Relaxed structures: P42/mnm TiO2(100) on R-3m Bi2Te3(0001)

5 cells of TiO2(100) on 4 of Bi2Te3(0001), with [010] along [1-210]; the film is strained by +2.9% and −4.2% in the plane and +1.2% along its normal. The learned potential PET-MAD placed the film on the substrate, for up to three pairs of terminations. DFT then relaxed up to 6 Å on each side of the interface, with the rest of the substrate held and the rest of the film rigid, and the same atoms of each slab alone.

The interface (24 Bi, 80 O, 36 Te and 40 Ti atoms), relaxed in r2SCAN+rVV10:
180
Lattice="4.3932 0 0 0 15.2184 0 0 0 64" pbc="T T F"
Te 0.007 0.005 7.233
Te 2.204 3.81 7.233
Te 0.007 7.614 7.233
Te 2.204 11.419 7.233
Bi 2.203 1.273 8.94
Bi 0.007 5.078 8.94
Bi 2.203 8.882 8.94
Bi 0.007 12.687 8.94
Te 0.003 2.54 11.004
Te 2.2 6.345 11.004
Te 0.003 10.149 11.004
Te 2.2 13.954 11.004
Bi 0 0 13.04
Bi 2.197 3.805 13.04
Bi 0 7.609 13.04
Bi 2.197 11.414 13.04
Te 2.197 1.268 14.759
Te 0 5.073 14.759
Te 2.197 8.877 14.759
Te 0 12.682 14.759
Te 0 2.536 17.772
Te 2.197 6.341 17.772
Te 0 10.146 17.772
Te 2.197 13.95 17.772
Bi 0 0 19.491
Bi 2.197 3.805 19.491
Bi 0 7.609 19.491
Bi 2.197 11.414 19.491
Te 2.197 1.268 21.529
Te 0 5.073 21.529
Te 2.197 8.877 21.529
Te 0 12.682 21.529
Bi 0 2.536 23.567
Bi 2.197 6.341 23.567
Bi 0 10.146 23.567
Bi 2.197 13.95 23.567
Te 0 0 25.287
Te 2.197 3.805 25.287
Te 0 7.609 25.287
Te 2.197 11.414 25.287
Te 2.197 1.268 28.299
Te 0 5.073 28.299
Te 2.197 8.877 28.299
Te 0 12.682 28.299
Bi 0 2.536 30.018
Bi 2.197 6.341 30.018
Bi 0 10.146 30.018
Bi 2.197 13.95 30.018
Te 2.208 3.8 32.034
Te 4.384 0.008 32.063
Te 4.385 7.618 32.076
Te 2.208 11.417 32.051
Bi 2.205 1.276 34.135
Bi 4.39 5.059 34.054
Bi 2.205 8.903 34.122
Bi 4.388 12.677 34.081
Te 2.217 6.333 35.734
Te 4.378 10.166 35.85
Te 2.216 13.954 35.774
Te 4.378 2.536 35.852
O 1.843 3.354 38.746
O 1.842 9.418 38.749
O 1.817 0.306 38.755
O 1.778 6.387 38.813
O 1.816 12.464 38.758
Ti 2.376 1.825 39.657
Ti 2.374 4.865 39.686
Ti 2.374 7.907 39.687
Ti 2.376 10.947 39.66
Ti 2.372 13.995 39.661
O 3.558 0.297 40.441
O 3.569 6.386 40.444
O 3.559 12.475 40.441
O 3.559 3.341 40.456
O 3.56 9.431 40.457
O 1.276 1.823 41.104
O 1.278 4.857 41.127
O 1.279 7.915 41.129
O 1.276 10.95 41.106
O 1.277 13.996 41.103
Ti 0.239 0.302 41.942
Ti 0.238 12.476 41.944
Ti 0.24 3.341 41.95
Ti 0.237 6.389 41.957
Ti 0.241 9.437 41.951
O 3.809 1.816 42.81
O 3.805 4.866 42.813
O 3.805 7.907 42.813
O 3.809 10.957 42.811
O 3.809 13.996 42.805
O 1.617 0.298 43.402
O 1.615 3.34 43.408
O 1.614 6.386 43.407
O 1.615 9.432 43.409
O 1.616 12.475 43.402
Ti 2.47 1.816 44.278
Ti 2.47 4.86 44.278
Ti 2.47 7.904 44.278
Ti 2.47 10.947 44.278
Ti 2.47 13.991 44.278
O 3.347 0.298 45.167
O 3.347 3.342 45.167
O 3.347 6.386 45.167
O 3.347 9.429 45.167
O 3.347 12.473 45.167
O 1.149 1.824 45.71
O 1.149 4.867 45.71
O 1.149 7.911 45.71
O 1.149 10.955 45.71
O 1.149 13.999 45.71
Ti 0.274 0.296 46.598
Ti 0.274 3.339 46.598
Ti 0.274 6.383 46.598
Ti 0.274 9.427 46.598
Ti 0.274 12.47 46.598
O 3.789 1.814 47.488
O 3.789 4.858 47.488
O 3.789 7.902 47.488
O 3.789 10.945 47.488
O 3.789 13.989 47.488
O 1.594 0.29 48.03
O 1.594 3.334 48.03
O 1.594 6.378 48.03
O 1.594 9.421 48.03
O 1.594 12.465 48.03
Ti 2.47 1.816 48.919
Ti 2.47 4.86 48.919
Ti 2.47 7.904 48.919
Ti 2.47 10.947 48.919
Ti 2.47 13.991 48.919
O 3.347 0.298 49.808
O 3.347 3.342 49.808
O 3.347 6.386 49.808
O 3.347 9.429 49.808
O 3.347 12.473 49.808
O 1.149 1.824 50.352
O 1.149 4.867 50.352
O 1.149 7.911 50.352
O 1.149 10.955 50.352
O 1.149 13.999 50.352
Ti 0.274 0.296 51.239
Ti 0.274 3.339 51.239
Ti 0.274 6.383 51.239
Ti 0.274 9.427 51.239
Ti 0.274 12.47 51.239
O 3.832 1.822 52.126
O 3.832 4.865 52.126
O 3.832 7.909 52.126
O 3.832 10.953 52.126
O 3.832 13.997 52.126
O 1.626 0.3 52.705
O 1.626 3.344 52.705
O 1.626 6.387 52.705
O 1.626 9.431 52.705
O 1.626 12.475 52.705
Ti 2.429 1.821 53.57
Ti 2.429 4.865 53.57
Ti 2.429 7.909 53.57
Ti 2.429 10.952 53.57
Ti 2.429 13.996 53.57
O 3.467 0.298 54.425
O 3.467 3.342 54.425
O 3.467 6.386 54.425
O 3.467 9.429 54.425
O 3.467 12.473 54.425
O 1.367 1.823 55.071
O 1.367 4.867 55.071
O 1.367 7.911 55.071
O 1.367 10.954 55.071
O 1.367 13.998 55.071
Ti 0.178 0.291 55.855
Ti 0.178 3.335 55.855
Ti 0.178 6.379 55.855
Ti 0.178 9.422 55.855
Ti 0.178 12.466 55.855
O 4.04 1.818 56.775
O 4.04 4.862 56.775
O 4.04 7.906 56.775
O 4.04 10.95 56.775
O 4.04 13.993 56.775

The strained slab of P42/mnm TiO2(100) alone (80 O and 40 Ti atoms), relaxed in r2SCAN+rVV10:
120
Lattice="4.3932 0 0 0 15.2184 0 0 0 32" pbc="T T F"
O 1.831 0.299 6.987
O 1.831 3.343 6.987
O 1.831 6.386 6.987
O 1.831 9.43 6.987
O 1.831 12.474 6.987
Ti 2.362 1.82 7.904
Ti 2.362 4.864 7.905
Ti 2.362 7.908 7.904
Ti 2.362 10.951 7.905
Ti 2.362 13.994 7.904
O 3.546 0.3 8.693
O 3.546 3.344 8.693
O 3.546 6.388 8.693
O 3.546 9.431 8.693
O 3.546 12.475 8.693
O 1.262 1.822 9.345
O 1.261 4.865 9.345
O 1.261 7.909 9.345
O 1.261 10.953 9.345
O 1.261 13.996 9.345
Ti 0.228 0.301 10.188
Ti 0.227 3.345 10.189
Ti 0.227 6.389 10.188
Ti 0.227 9.432 10.188
Ti 0.227 12.476 10.189
O 3.801 1.822 11.054
O 3.801 4.866 11.055
O 3.801 7.91 11.054
O 3.801 10.953 11.054
O 3.801 13.997 11.054
O 1.608 0.3 11.643
O 1.608 3.344 11.643
O 1.608 6.388 11.643
O 1.608 9.432 11.643
O 1.608 12.475 11.643
Ti 2.459 1.818 12.519
Ti 2.459 4.862 12.519
Ti 2.459 7.905 12.519
Ti 2.459 10.949 12.519
Ti 2.459 13.993 12.519
O 3.337 0.3 13.407
O 3.337 3.344 13.407
O 3.337 6.387 13.407
O 3.337 9.431 13.407
O 3.337 12.475 13.407
O 1.138 1.826 13.951
O 1.138 4.869 13.951
O 1.138 7.913 13.951
O 1.138 10.957 13.951
O 1.138 14 13.951
Ti 0.263 0.298 14.839
Ti 0.263 3.341 14.839
Ti 0.263 6.385 14.839
Ti 0.263 9.429 14.839
Ti 0.263 12.472 14.839
O 3.778 1.816 15.729
O 3.778 4.86 15.729
O 3.778 7.904 15.729
O 3.778 10.947 15.729
O 3.778 13.991 15.729
O 1.584 0.292 16.271
O 1.584 3.336 16.271
O 1.584 6.38 16.271
O 1.584 9.423 16.271
O 1.584 12.467 16.271
Ti 2.459 1.818 17.16
Ti 2.459 4.862 17.16
Ti 2.459 7.905 17.16
Ti 2.459 10.949 17.16
Ti 2.459 13.993 17.16
O 3.337 0.3 18.049
O 3.337 3.344 18.049
O 3.337 6.387 18.049
O 3.337 9.431 18.049
O 3.337 12.475 18.049
O 1.138 1.826 18.592
O 1.138 4.869 18.592
O 1.138 7.913 18.592
O 1.138 10.957 18.592
O 1.138 14 18.592
Ti 0.263 0.298 19.48
Ti 0.263 3.341 19.48
Ti 0.263 6.385 19.48
Ti 0.263 9.429 19.48
Ti 0.263 12.472 19.48
O 3.822 1.824 20.366
O 3.822 4.867 20.366
O 3.822 7.911 20.366
O 3.822 10.955 20.366
O 3.822 13.999 20.366
O 1.615 0.302 20.946
O 1.615 3.345 20.946
O 1.615 6.389 20.946
O 1.615 9.433 20.946
O 1.615 12.477 20.946
Ti 2.418 1.823 21.81
Ti 2.418 4.867 21.81
Ti 2.418 7.911 21.81
Ti 2.418 10.954 21.81
Ti 2.418 13.998 21.81
O 3.457 0.3 22.665
O 3.457 3.344 22.665
O 3.457 6.388 22.665
O 3.457 9.431 22.665
O 3.457 12.475 22.665
O 1.357 1.825 23.311
O 1.357 4.869 23.311
O 1.357 7.913 23.311
O 1.357 10.956 23.311
O 1.357 14 23.311
Ti 0.168 0.293 24.096
Ti 0.168 3.337 24.096
Ti 0.168 6.381 24.096
Ti 0.168 9.424 24.096
Ti 0.168 12.468 24.096
O 4.029 1.82 25.016
O 4.029 4.864 25.016
O 4.029 7.908 25.016
O 4.029 10.951 25.016
O 4.029 13.995 25.016
